Relaxed surfaces of BiRu2O6 (P-31m)

Miller indices refer to the conventional cell with roughly a = 5.3 Å, c = 4.9 Å. A slab's termination, or an adsorbate's site, needn't be the most stable one. Unless it was free, the lattice is the bulk crystal's, which may come from another functional.

A (0001) slab (8 Bi, 48 O and 16 Ru atoms, net moment 2 μB), relaxed in r2SCAN:
72
Lattice="5.1977 9.0026 0 -5.1977 9.0026 0 0 0 24.3071" pbc="T T F"
Bi 0 8.988 7.578
Bi 5.181 8.978 7.578
O 0.614 4.477 8.631
O -1.667 6.235 8.627
O -4.244 7.442 8.581
O 0.909 7.423 8.608
O -1.8 9.011 8.642
O 3.338 9.026 8.612
O 0.963 10.55 8.587
O -4.277 10.55 8.595
O -1.643 11.764 8.649
O 3.607 6.298 8.675
O 3.55 11.79 8.652
O 0.581 13.46 8.663
Ru 0.013 3.029 9.649
Ru -0.073 5.974 9.691
Ru -2.586 7.482 9.73
Ru 2.608 7.484 9.735
Ru -2.578 10.544 9.729
Ru 2.644 10.554 9.741
Ru -0.001 11.987 9.672
Ru -0.002 14.944 9.672
O -0.735 4.482 10.722
O 1.632 6.108 10.712
O 4.22 7.364 10.738
O -0.679 13.459 10.723
O 1.664 2.894 10.794
O -0.975 7.306 10.813
O -3.319 9.019 10.793
O 1.881 9.021 10.799
O -0.942 10.638 10.815
O 4.263 10.61 10.789
O 1.682 11.87 10.797
O 1.57 15.217 10.771
Bi 2.552 4.508 12.129
Bi -5.158 8.987 12.173
Bi 0.051 9.036 12.177
Bi 2.531 13.523 12.184
O 0.927 1.622 13.533
O 0.716 4.485 13.518
O -1.627 6.194 13.54
O 1.008 7.277 13.489
O 0.925 10.64 13.528
O -1.671 11.859 13.528
O 3.529 11.886 13.502
O 0.71 13.48 13.529
O -4.185 7.308 13.568
O -1.913 9.035 13.596
O 3.281 9.04 13.605
O -1.604 15.186 13.551
Ru -0.039 2.97 14.572
Ru -0.013 6.032 14.58
Ru 2.572 7.546 14.642
Ru -2.588 10.508 14.623
Ru -0.034 11.965 14.605
Ru -0.02 15.023 14.588
Ru -2.593 7.552 14.673
Ru 2.594 10.515 14.653
O 1.983 9.04 15.626
O -1.005 16.25 15.616
O -0.969 1.744 15.667
O 1.632 2.921 15.735
O -0.781 4.492 15.666
O 1.64 6.057 15.743
O -0.968 7.222 15.665
O -3.149 9.009 15.679
O -0.986 10.783 15.714
O 1.659 11.959 15.75
O -0.785 13.515 15.704
O 1.665 15.07 15.746
Bi 2.591 4.488 16.741
Bi -2.583 4.519 16.755

A (0001) slab (8 Bi, 48 O and 16 Ru atoms, net moment 4 μB), relaxed in r2SCAN:
72
Lattice="5.1977 9.0026 0 -5.1977 9.0026 0 0 0 24.3071" pbc="T T F"
Bi -0.015 8.954 6.289
Bi 5.172 8.96 6.322
O -4.243 7.425 7.328
O 0.902 7.406 7.337
O 3.338 9.013 7.346
O -4.27 10.542 7.317
O 0.943 10.527 7.279
O 0.606 4.469 7.371
O -1.663 6.218 7.358
O 3.628 6.328 7.367
O -1.806 9.001 7.376
O -1.641 11.765 7.406
O 3.551 11.778 7.391
O 0.586 13.426 7.394
Ru 0.016 2.995 8.415
Ru -0.075 5.951 8.395
Ru 0.035 11.955 8.409
Ru -0.04 14.919 8.404
Ru -2.587 7.485 8.46
Ru 2.605 7.479 8.48
Ru -2.581 10.548 8.461
Ru 2.61 10.562 8.456
O 1.555 15.205 9.439
O -0.926 1.619 9.523
O -0.74 4.463 9.453
O 1.629 6.114 9.454
O -1.003 7.28 9.549
O 4.198 7.344 9.486
O -3.323 9.013 9.533
O 1.863 9.01 9.507
O -0.678 13.442 9.459
O 1.654 2.877 9.56
O -0.925 10.616 9.558
O 1.682 11.875 9.579
Bi 2.552 4.492 10.882
Bi -5.153 9.026 10.897
Bi 0.027 9.027 10.9
Bi 2.554 13.499 10.921
O 0.936 1.626 12.236
O 0.903 10.637 12.238
O 3.487 11.913 12.237
O 0.707 4.495 12.255
O -1.617 6.204 12.309
O -4.19 7.275 12.269
O 1.026 7.31 12.329
O -1.895 9.037 12.339
O 3.234 9.099 12.309
O -1.67 11.869 12.295
O 0.718 13.474 12.296
O -1.579 15.171 12.282
Ru -0.032 2.965 13.313
Ru -0.006 6.03 13.343
Ru -0.013 15.022 13.313
Ru -2.607 7.554 13.419
Ru 2.64 7.608 13.381
Ru -2.593 10.5 13.367
Ru 2.549 10.561 13.383
Ru -0.013 11.956 13.371
O -0.973 16.291 14.336
O -0.979 1.767 14.393
O -0.764 4.505 14.413
O -0.972 7.22 14.413
O -3.211 9.021 14.392
O 2.003 9.094 14.399
O -0.962 10.747 14.436
O 1.652 2.927 14.46
O 1.67 6.088 14.468
O 1.667 11.984 14.542
O -0.761 13.52 14.472
O 1.669 15.08 14.48
Bi 2.586 4.51 15.464
Bi -2.556 4.552 15.515

A (0001) slab with H2O added as an adsorbate (8 Bi, 2 H, 49 O and 16 Ru atoms, net moment 4 μB), relaxed in r2SCAN with the first 22 atoms held:
75
Lattice="5.1977 9.0026 0 -5.1977 9.0026 0 0 0 24.3071" pbc="T T F"
Bi -0.015 8.954 6.289
Bi 5.172 8.96 6.322
O -4.243 7.425 7.328
O 0.902 7.406 7.337
O 3.338 9.013 7.346
O -4.27 10.542 7.317
O 0.943 10.527 7.279
O 0.606 4.469 7.371
O -1.663 6.218 7.358
O 3.628 6.328 7.367
O -1.806 9.001 7.376
O -1.641 11.765 7.406
O 3.551 11.778 7.391
O 0.586 13.426 7.394
Ru 0.016 2.995 8.415
Ru -0.075 5.951 8.395
Ru 0.035 11.955 8.409
Ru -0.04 14.919 8.404
Ru -2.587 7.485 8.46
Ru 2.605 7.479 8.48
Ru -2.581 10.548 8.461
Ru 2.61 10.562 8.456
O 1.557 15.203 9.439
O -0.926 1.621 9.524
O -0.741 4.463 9.452
O 1.629 6.115 9.457
O -1.002 7.28 9.549
O 4.201 7.345 9.485
O -3.328 9.012 9.533
O 1.865 9.009 9.503
O -0.679 13.444 9.461
O 1.655 2.879 9.554
O -0.926 10.615 9.559
O 1.681 11.873 9.579
Bi 2.562 4.495 10.883
Bi -5.155 9.031 10.896
Bi 0.026 9.022 10.902
Bi 2.55 13.5 10.923
O -4.223 10.647 12.2
O 0.904 10.645 12.237
O 3.495 11.902 12.228
O 0.702 4.498 12.257
O -1.621 6.193 12.318
O -4.2 7.277 12.257
O -1.873 9.033 12.341
O 3.197 9.08 12.287
O -1.651 11.879 12.304
O 0.711 13.477 12.291
O -1.605 15.162 12.288
O 0.991 7.307 12.363
Ru -0.01 2.965 13.281
Ru -0.022 15.026 13.312
Ru -0.032 6.016 13.371
Ru -2.628 7.552 13.424
Ru 2.62 7.603 13.386
Ru -2.574 10.5 13.355
Ru 2.547 10.556 13.362
Ru 0.007 11.964 13.384
O -0.921 1.678 14.326
O -0.982 16.297 14.329
O 1.658 2.92 14.445
O -0.771 4.476 14.441
O -1.002 7.202 14.434
O -3.215 9.026 14.384
O 2.009 9.104 14.414
O -0.95 10.747 14.438
O 1.649 15.085 14.437
O 1.655 6.082 14.486
O -0.756 13.525 14.479
O 1.689 11.993 14.55
Bi 2.582 4.499 15.465
Bi -2.548 4.551 15.582
H -1.146 2.039 15.847
O 3.726 11.461 16.704
H 3.064 10.836 17.02

A (0001) slab with H2O added as an adsorbate (8 Bi, 2 H, 49 O and 16 Ru atoms, net moment 8 μB), relaxed in r2SCAN with the first 22 atoms held:
75
Lattice="5.1977 9.0026 0 -5.1977 9.0026 0 0 0 24.3071" pbc="T T F"
Bi -0.015 8.954 6.289
Bi 5.172 8.96 6.322
O -4.243 7.425 7.328
O 0.902 7.406 7.337
O 3.338 9.013 7.346
O -4.27 10.542 7.317
O 0.943 10.527 7.279
O 0.606 4.469 7.371
O -1.663 6.218 7.358
O 3.628 6.328 7.367
O -1.806 9.001 7.376
O -1.641 11.765 7.406
O 3.551 11.778 7.391
O 0.586 13.426 7.394
Ru 0.016 2.995 8.415
Ru -0.075 5.951 8.395
Ru 0.035 11.955 8.409
Ru -0.04 14.919 8.404
Ru -2.587 7.485 8.46
Ru 2.605 7.479 8.48
Ru -2.581 10.548 8.461
Ru 2.61 10.562 8.456
O 1.56 15.197 9.442
O -0.932 1.627 9.525
O -0.735 4.465 9.455
O 1.635 6.114 9.454
O -1 7.285 9.55
O 4.204 7.347 9.49
O -3.335 9.009 9.524
O 1.862 9.006 9.495
O -0.678 13.444 9.469
O 1.657 2.877 9.554
O -0.929 10.618 9.561
O 1.681 11.875 9.573
Bi -5.17 9 10.889
Bi -0.01 9.029 10.917
Bi -2.577 13.508 10.866
Bi 2.546 13.485 10.92
O 0.954 1.67 12.2
O 0.913 10.688 12.19
O 0.735 4.514 12.282
O -1.622 6.186 12.3
O -4.202 7.32 12.269
O 0.981 7.3 12.339
O -1.902 9.018 12.307
O 3.184 9.082 12.277
O -1.648 11.906 12.313
O 3.519 11.905 12.266
O 0.708 13.506 12.275
O -1.607 15.168 12.271
Ru 0.028 2.965 13.25
Ru -0.01 6.01 13.321
Ru -0.007 15.041 13.322
Ru -2.568 7.541 13.41
Ru 2.63 7.593 13.376
Ru -2.578 10.546 13.4
Ru 2.486 10.554 13.361
Ru 0.02 11.983 13.388
O -0.915 1.589 14.347
O 4.217 7.317 14.331
O -0.713 4.456 14.436
O -1.003 7.22 14.423
O -3.18 9.046 14.352
O 1.945 9.089 14.363
O -0.919 10.709 14.395
O 1.628 15.171 14.381
O 1.664 2.936 14.5
O 1.659 6.108 14.493
O 1.694 12.016 14.541
O -0.74 13.539 14.481
H -1.003 1.891 15.299
Bi 2.595 4.54 15.478
Bi -2.433 4.462 15.665
O -1.439 2.766 16.613
H 3.148 11.187 17.079

A (0001) slab with H2O added as an adsorbate (8 Bi, 2 H, 49 O and 16 Ru atoms, net moment 8 μB), relaxed in r2SCAN with the first 22 atoms held:
75
Lattice="5.1977 9.0026 0 -5.1977 9.0026 0 0 0 24.3071" pbc="T T F"
Bi -0.015 8.954 6.289
Bi 5.172 8.96 6.322
O -4.243 7.425 7.328
O 0.902 7.406 7.337
O 3.338 9.013 7.346
O -4.27 10.542 7.317
O 0.943 10.527 7.279
O 0.606 4.469 7.371
O -1.663 6.218 7.358
O 3.628 6.328 7.367
O -1.806 9.001 7.376
O -1.641 11.765 7.406
O 3.551 11.778 7.391
O 0.586 13.426 7.394
Ru 0.016 2.995 8.415
Ru -0.075 5.951 8.395
Ru 0.035 11.955 8.409
Ru -0.04 14.919 8.404
Ru -2.587 7.485 8.46
Ru 2.605 7.479 8.48
Ru -2.581 10.548 8.461
Ru 2.61 10.562 8.456
O 1.558 15.202 9.443
O -0.929 1.621 9.521
O -0.737 4.464 9.455
O 1.63 6.116 9.457
O -1.002 7.282 9.546
O 4.199 7.339 9.49
O -3.33 9.01 9.526
O 1.86 9.009 9.501
O -0.674 13.444 9.465
O 1.658 2.885 9.551
O -0.925 10.619 9.563
O 1.682 11.875 9.573
Bi 2.595 4.501 10.864
Bi -5.16 9.002 10.896
Bi 0.009 9.046 10.92
Bi 2.549 13.497 10.92
O 0.955 1.665 12.169
O -1.67 2.908 12.237
O 0.917 10.661 12.22
O 0.761 4.508 12.298
O -1.616 6.199 12.297
O -4.198 7.305 12.279
O -1.914 9.034 12.32
O 3.213 9.084 12.294
O -1.671 11.898 12.316
O 0.705 13.488 12.279
O -1.597 15.167 12.288
O 1.009 7.315 12.361
Ru 0.018 2.961 13.262
Ru 0.006 6.028 13.332
Ru -0.01 15.023 13.316
Ru -2.552 7.554 13.397
Ru 2.648 7.599 13.396
Ru -2.626 10.558 13.394
Ru 2.549 10.559 13.375
Ru -0.001 11.962 13.384
O -0.923 1.673 14.324
O -3.198 9.041 14.347
O -0.957 16.301 14.344
O -0.742 4.481 14.427
O -1.008 7.239 14.431
O 2.011 9.106 14.406
O -0.953 10.726 14.412
O 1.663 15.12 14.412
O 1.635 2.929 14.533
O 1.673 6.114 14.518
O 1.697 12.01 14.529
O -0.74 13.528 14.483
Bi 2.599 4.536 15.486
Bi -2.518 4.565 15.554
H -1.123 2.073 15.812
O 3.744 11.509 16.668
H 3.092 10.881 16.998

A (0001) slab with NH3 added as an adsorbate (8 Bi, 3 H, 1 N, 48 O and 16 Ru atoms, net moment 8 μB), relaxed in r2SCAN with the first 22 atoms held:
76
Lattice="5.1977 9.0026 0 -5.1977 9.0026 0 0 0 24.3071" pbc="T T F"
Bi -0.015 8.954 6.289
Bi 5.172 8.96 6.322
O -4.243 7.425 7.328
O 0.902 7.406 7.337
O 3.338 9.013 7.346
O -4.27 10.542 7.317
O 0.943 10.527 7.279
O 0.606 4.469 7.371
O -1.663 6.218 7.358
O 3.628 6.328 7.367
O -1.806 9.001 7.376
O -1.641 11.765 7.406
O 3.551 11.778 7.391
O 0.586 13.426 7.394
Ru 0.016 2.995 8.415
Ru -0.075 5.951 8.395
Ru 0.035 11.955 8.409
Ru -0.04 14.919 8.404
Ru -2.587 7.485 8.46
Ru 2.605 7.479 8.48
Ru -2.581 10.548 8.461
Ru 2.61 10.562 8.456
O 1.56 15.197 9.442
O -0.932 1.627 9.524
O -0.733 4.464 9.456
O 1.634 6.115 9.455
O 4.205 7.348 9.489
O -3.335 9.008 9.525
O 1.861 9.006 9.493
O -0.678 13.445 9.469
O 1.656 2.876 9.553
O -1.001 7.283 9.551
O -0.93 10.619 9.562
O 1.682 11.876 9.573
Bi -5.165 9.003 10.889
Bi -0.012 9.028 10.918
Bi -2.581 13.51 10.867
Bi 2.55 13.486 10.922
O 0.963 1.67 12.198
O 0.911 10.69 12.187
O -1.669 2.903 12.266
O 0.744 4.509 12.302
O -1.628 6.175 12.316
O -4.201 7.325 12.268
O 0.969 7.294 12.349
O -1.897 9.019 12.313
O 3.172 9.073 12.263
O -1.646 11.913 12.321
O 0.716 13.507 12.28
O -1.612 15.16 12.272
Ru 0.033 2.957 13.262
Ru -0.014 6.002 13.337
Ru 2.495 10.545 13.348
Ru -0.006 15.047 13.32
Ru -2.569 7.541 13.418
Ru 2.624 7.588 13.372
Ru -2.575 10.547 13.402
Ru 0.024 11.984 13.388
O 4.213 7.321 14.326
O 4.275 10.571 14.329
O -1.008 7.217 14.434
O -3.179 9.05 14.359
O 1.946 9.089 14.361
O -0.915 10.713 14.401
O 1.611 15.192 14.384
O 1.666 2.927 14.523
O -0.699 4.443 14.464
O 1.66 6.113 14.507
O 1.701 12.001 14.547
O -0.726 13.542 14.486
H -1.05 1.844 15.317
Bi 2.609 4.543 15.471
Bi -2.434 4.43 15.682
N 3.619 11.573 16.63
H 2.881 10.958 16.964
H -0.926 2.709 17.394

A (0001) slab with NH3 added as an adsorbate (8 Bi, 3 H, 1 N, 48 O and 16 Ru atoms, net moment 8 μB), relaxed in r2SCAN with the first 22 atoms held:
76
Lattice="5.1977 9.0026 0 -5.1977 9.0026 0 0 0 24.3071" pbc="T T F"
Bi -0.015 8.954 6.289
Bi 5.172 8.96 6.322
O -4.243 7.425 7.328
O 0.902 7.406 7.337
O 3.338 9.013 7.346
O -4.27 10.542 7.317
O 0.943 10.527 7.279
O 0.606 4.469 7.371
O -1.663 6.218 7.358
O 3.628 6.328 7.367
O -1.806 9.001 7.376
O -1.641 11.765 7.406
O 3.551 11.778 7.391
O 0.586 13.426 7.394
Ru 0.016 2.995 8.415
Ru -0.075 5.951 8.395
Ru 0.035 11.955 8.409
Ru -0.04 14.919 8.404
Ru -2.587 7.485 8.46
Ru 2.605 7.479 8.48
Ru -2.581 10.548 8.461
Ru 2.61 10.562 8.456
O 1.557 15.202 9.443
O -0.929 1.621 9.521
O 1.656 2.885 9.549
O -0.736 4.464 9.456
O 1.628 6.117 9.458
O -1.002 7.281 9.547
O 4.199 7.337 9.491
O -3.328 9.009 9.528
O 1.859 9.01 9.502
O -0.674 13.444 9.465
O -0.925 10.619 9.564
O 1.683 11.874 9.573
Bi 2.589 4.503 10.865
Bi -5.157 9.001 10.893
Bi 0.01 9.046 10.919
Bi 2.552 13.499 10.921
O -1.661 2.911 12.232
O -4.229 10.662 12.161
O 0.917 10.66 12.223
O 0.772 4.501 12.31
O -1.621 6.192 12.309
O -4.199 7.309 12.277
O -1.909 9.036 12.33
O 3.209 9.077 12.285
O -1.673 11.9 12.321
O 0.703 13.488 12.278
O -1.602 15.164 12.289
O 1.001 7.314 12.372
Ru 0.027 2.954 13.267
Ru 0.002 6.025 13.345
Ru -0.01 15.027 13.313
Ru -2.554 7.551 13.404
Ru 2.645 7.597 13.394
Ru -2.629 10.555 13.39
Ru 2.566 10.556 13.367
Ru -0.001 11.962 13.379
O -0.909 1.659 14.294
O -0.958 16.302 14.343
O -0.735 4.47 14.443
O -1.015 7.235 14.445
O -3.201 9.04 14.354
O 2.022 9.109 14.41
O -0.953 10.734 14.419
O 1.653 15.124 14.412
O 1.637 2.919 14.548
O 1.673 6.117 14.528
O 1.703 12.004 14.521
O -0.731 13.529 14.486
Bi 2.608 4.537 15.478
Bi -2.519 4.553 15.557
H 3.971 10.904 16.068
N 3.396 11.318 16.815
H 2.568 10.733 16.87
H 3.891 11.249 17.695

A (0001) slab (8 Bi, 48 O and 16 Ru atoms, net moment 7.9 μB), relaxed in r2SCAN with the first 22 atoms held:
72
Lattice="5.1977 9.0026 0 -5.1977 9.0026 0 0 0 24.3071" pbc="T T F"
Bi -0.015 8.954 6.289
Bi 5.172 8.96 6.322
O -4.243 7.425 7.328
O 0.902 7.406 7.337
O 3.338 9.013 7.346
O -4.27 10.542 7.317
O 0.943 10.527 7.279
O 0.606 4.469 7.371
O -1.663 6.218 7.358
O 3.628 6.328 7.367
O -1.806 9.001 7.376
O -1.641 11.765 7.406
O 3.551 11.778 7.391
O 0.586 13.426 7.394
Ru 0.016 2.995 8.415
Ru -0.075 5.951 8.395
Ru 0.035 11.955 8.409
Ru -0.04 14.919 8.404
Ru -2.587 7.485 8.46
Ru 2.605 7.479 8.48
Ru -2.581 10.548 8.461
Ru 2.61 10.562 8.456
O 1.556 15.206 9.446
O -0.928 1.62 9.523
O -0.737 4.465 9.456
O 1.628 6.115 9.453
O -1.001 7.282 9.546
O 4.197 7.336 9.49
O -3.323 9.012 9.527
O 1.858 9.011 9.51
O -0.673 13.444 9.465
O 1.656 2.882 9.556
O -0.923 10.619 9.561
O 1.682 11.874 9.574
Bi 2.578 4.5 10.862
Bi -5.154 9.001 10.891
Bi 0.02 9.049 10.915
Bi 2.553 13.499 10.922
O 0.922 1.644 12.198
O -1.673 2.923 12.248
O 0.923 10.647 12.23
O 0.765 4.496 12.293
O -1.618 6.208 12.301
O -4.196 7.304 12.306
O 1.045 7.318 12.327
O -1.939 9.045 12.323
O 3.26 9.097 12.32
O -1.696 11.886 12.303
O 0.714 13.485 12.291
O -1.574 15.169 12.289
Ru 0.007 2.973 13.298
Ru 0.024 6.05 13.321
Ru -0.008 15.014 13.325
Ru -2.541 7.565 13.398
Ru 2.662 7.601 13.393
Ru -2.654 10.561 13.393
Ru 2.571 10.559 13.389
Ru -0.026 11.95 13.367
O -0.969 1.775 14.391
O -0.74 4.521 14.416
O -0.976 7.274 14.407
O -3.195 9.039 14.365
O 2.021 9.096 14.398
O -0.976 10.731 14.411
O -0.955 16.283 14.359
O 1.632 2.939 14.55
O -3.514 6.107 14.466
O 1.683 6.116 14.501
O 1.67 11.984 14.514
O -0.747 13.519 14.48
Bi 2.603 4.549 15.492
Bi -2.545 4.553 15.483

A (0001) slab (4 Bi, 24 O and 8 Ru atoms), relaxed in RPBE:
36
Lattice="5.2769 0 0 0 9.1399 0 0 0 24.5284" pbc="T T F"
Bi 0.036 0 7.61
O 3.391 0 8.58
O 1.002 1.651 8.555
O 1.002 7.489 8.555
O 0.526 4.57 8.716
O 3.677 2.765 8.767
O 3.677 6.375 8.767
Ru 0.014 3.068 9.725
Ru 0.014 6.071 9.725
Ru 2.662 1.531 9.759
Ru 2.662 7.609 9.759
O 1.838 0 10.803
O 4.33 1.615 10.814
O 1.65 2.805 10.805
O 4.716 4.57 10.826
O 1.65 6.335 10.805
O 4.33 7.524 10.814
Bi 0.024 0 12.159
Bi 2.614 4.57 12.37
O 3.199 0 13.704
O 0.988 1.765 13.725
O 3.585 2.954 13.716
O 0.8 4.57 13.726
O 3.585 6.185 13.716
O 0.988 7.375 13.725
Ru 2.624 1.501 14.804
Ru 5.253 3.039 14.77
Ru 5.253 6.101 14.77
Ru 2.624 7.638 14.804
O 2.112 0 15.813
O 4.238 1.805 15.763
O 4.238 7.334 15.763
O 4.524 4.57 15.949
O 1.636 2.919 15.975
O 1.636 6.221 15.975
Bi 2.602 4.57 16.92

A (0001) slab with C added as an adsorbate (4 Bi, 1 C, 24 O and 8 Ru atoms, net moment 2.5 μB), relaxed in RPBE with the first 25 atoms held:
37
Lattice="5.2769 0 0 0 9.1399 0 0 0 24.5284" pbc="T T F"
Bi 0.036 0 6.36
O 3.391 0 7.33
O 1.002 1.651 7.305
O 1.002 7.489 7.305
O 3.677 2.765 7.517
O 0.526 4.57 7.466
O 3.677 6.375 7.517
Ru 2.662 1.531 8.509
Ru 0.014 3.068 8.475
Ru 0.014 6.071 8.475
Ru 2.662 7.609 8.509
O 1.838 0 9.553
O 4.33 1.615 9.564
O 1.65 2.805 9.555
O 4.716 4.57 9.576
O 1.65 6.335 9.555
O 4.33 7.524 9.564
Bi 0.024 0 10.909
Bi 2.614 4.57 11.12
O 3.199 0 12.454
O 0.988 1.765 12.475
O 3.585 2.954 12.466
O 0.8 4.57 12.476
O 3.585 6.185 12.466
O 0.988 7.375 12.475
Ru 2.609 1.507 13.556
Ru 5.249 3.058 13.558
Ru 5.249 6.082 13.558
Ru 2.609 7.633 13.556
O 4.224 1.811 14.503
O 4.224 7.328 14.503
O 2.103 0 14.56
O 1.614 2.911 14.694
O 4.613 4.57 14.656
O 1.614 6.229 14.694
Bi 2.424 4.57 15.884
C 0.64 4.565 17.385

A (0001) slab with C added as an adsorbate (4 Bi, 1 C, 24 O and 8 Ru atoms, net moment 4 μB), relaxed in RPBE with the first 25 atoms held:
37
Lattice="5.2769 0 0 0 9.1399 0 0 0 24.5284" pbc="T T F"
Bi 0.036 0 6.36
O 3.391 0 7.33
O 1.002 1.651 7.305
O 1.002 7.489 7.305
O 3.677 2.765 7.517
O 0.526 4.57 7.466
O 3.677 6.375 7.517
Ru 2.662 1.531 8.509
Ru 0.014 3.068 8.475
Ru 0.014 6.071 8.475
Ru 2.662 7.609 8.509
O 1.838 0 9.553
O 4.33 1.615 9.564
O 1.65 2.805 9.555
O 4.716 4.57 9.576
O 1.65 6.335 9.555
O 4.33 7.524 9.564
Bi 0.024 0 10.909
Bi 2.614 4.57 11.12
O 3.199 0 12.454
O 0.988 1.765 12.475
O 3.585 2.954 12.466
O 0.8 4.57 12.476
O 3.585 6.185 12.466
O 0.988 7.375 12.475
Ru 2.605 1.529 13.484
Ru 0.032 3.058 13.53
Ru 0.032 6.082 13.53
Ru 2.605 7.611 13.484
O 1.294 0 14.596
C 5.256 0 14.591
O 4.598 1.134 14.625
O 4.598 8.006 14.625
O 1.731 2.963 14.727
O 1.731 6.177 14.727
O 4.522 4.57 14.813
Bi 2.626 4.57 15.763

A (0001) slab (8 Bi, 48 O and 16 Ru atoms), relaxed in r2SCAN+rVV10:
72
Lattice="5.1899 0 0 0 8.9892 0 0 0 33.9476" pbc="T T F"
Bi 5.181 0 7.544
O 3.38 0 8.619
O 0.913 1.562 8.569
O 3.527 2.78 8.589
O 0.624 4.495 8.587
O 3.527 6.209 8.589
O 0.913 7.427 8.569
Ru 5.156 3.031 9.63
Ru 5.156 5.959 9.63
Ru 2.623 1.542 9.681
Ru 2.623 7.447 9.681
O 1.91 0 10.746
O 1.635 2.881 10.713
O 4.464 4.495 10.69
O 1.635 6.108 10.713
O 4.23 1.694 10.767
O 4.23 7.295 10.767
Bi 0.052 0 12.096
Bi 2.528 4.495 12.081
O 0.674 4.495 13.449
O 3.305 0 13.489
O 0.949 1.627 13.464
O 3.524 2.841 13.475
O 3.524 6.148 13.475
O 0.949 7.362 13.464
Ru 2.597 1.499 14.521
Ru 5.179 2.994 14.547
Ru 5.179 5.995 14.547
Ru 2.597 7.491 14.521
O 1.908 0 15.616
O 4.251 1.657 15.601
O 1.638 2.868 15.602
O 4.475 4.495 15.583
O 1.638 6.122 15.602
O 4.251 7.332 15.601
Bi 0.043 0 16.988
Bi 2.552 4.495 16.961
O 0.957 1.627 18.346
O 3.534 2.838 18.347
O 0.687 4.495 18.333
O 3.534 6.152 18.347
O 0.957 7.362 18.346
O 3.31 0 18.365
Ru 2.606 1.5 19.401
Ru 5.188 2.996 19.427
Ru 5.188 5.993 19.427
Ru 2.606 7.489 19.401
O 1.921 0 20.5
O 4.261 1.654 20.473
O 1.646 2.868 20.484
O 4.48 4.495 20.459
O 1.646 6.121 20.484
O 4.261 7.335 20.473
Bi 0.067 0 21.868
Bi 2.543 4.495 21.852
O 0.96 1.614 23.235
O 3.555 2.801 23.182
O 0.685 4.495 23.202
O 3.555 6.189 23.182
O 0.96 7.375 23.235
O 3.321 0 23.258
Ru 2.629 1.464 24.319
Ru 5.162 2.952 24.268
Ru 5.162 6.037 24.268
Ru 2.629 7.525 24.319
O 4.404 4.495 25.33
O 1.971 0 25.361
O 4.257 1.715 25.36
O 1.681 2.932 25.379
O 1.681 6.057 25.379
O 4.257 7.274 25.36
Bi 2.603 4.495 26.405

A (0001) slab (4 Bi, 24 O and 8 Ru atoms, net moment 1.1 μB), relaxed in r2SCAN+rVV10 with the first 18 atoms held:
36
Lattice="5.1899 0 0 -2.595 4.4946 0 0 0 32.5772" pbc="T T F"
O 3.295 0 12.102
O 0.947 1.641 12.102
O -1.648 2.854 12.102
Ru 2.595 1.498 13.167
Ru 0 2.996 13.167
O 1.895 0 14.233
O -0.947 1.641 14.233
O 1.648 2.854 14.233
Bi 0 0 15.603
O 3.295 0 16.974
O 0.947 1.641 16.974
O -1.648 2.854 16.974
Ru 2.595 1.498 18.039
Ru 0 2.996 18.039
O 1.895 0 19.105
O -0.947 1.641 19.105
O 1.648 2.854 19.105
Bi 0 0 20.475
O 3.145 0 7.335
O 1.022 1.771 7.335
O -1.572 2.724 7.335
Ru 2.595 1.498 8.307
Ru 0 2.996 8.307
O 1.955 0 9.434
O -0.978 1.693 9.434
O 1.617 2.801 9.434
Bi 0 0 10.691
O 3.279 0 21.846
O 0.956 1.655 21.846
O -1.639 2.839 21.846
Ru 2.595 1.498 22.892
Ru 0 2.996 22.892
O 1.832 0 24.094
O -0.916 1.587 24.094
O 1.679 2.908 24.094
Bi 0 0 25.079

A (0001) slab (4 Bi, 24 O and 8 Ru atoms, net moment 4 μB), relaxed in r2SCAN+rVV10 with the first 18 atoms held:
36
Lattice="5.1899 0 0 -2.595 4.4946 0 0 0 32.5772" pbc="T T F"
O 3.295 0 12.102
O 0.947 1.641 12.102
O -1.648 2.854 12.102
Ru 2.595 1.498 13.167
Ru 0 2.996 13.167
O 1.895 0 14.233
O -0.947 1.641 14.233
O 1.648 2.854 14.233
Bi 0 0 15.603
O 3.295 0 16.974
O 0.947 1.641 16.974
O -1.648 2.854 16.974
Ru 2.595 1.498 18.039
Ru 0 2.996 18.039
O 1.895 0 19.105
O -0.947 1.641 19.105
O 1.648 2.854 19.105
Bi 0 0 20.475
O 3.204 0 7.392
O 0.993 1.72 7.392
O -1.602 2.774 7.392
Ru 2.595 1.498 8.29
Ru 0 2.996 8.29
O 1.98 0 9.459
O -0.99 1.715 9.459
O 1.605 2.78 9.459
Bi 0 0 10.609
O 3.281 0 21.853
O 0.954 1.653 21.853
O -1.641 2.842 21.853
Ru 2.595 1.498 22.895
Ru 0 2.996 22.895
O 1.833 0 24.097
O -0.916 1.587 24.097
O 1.679 2.907 24.097
Bi 0 0 25.08
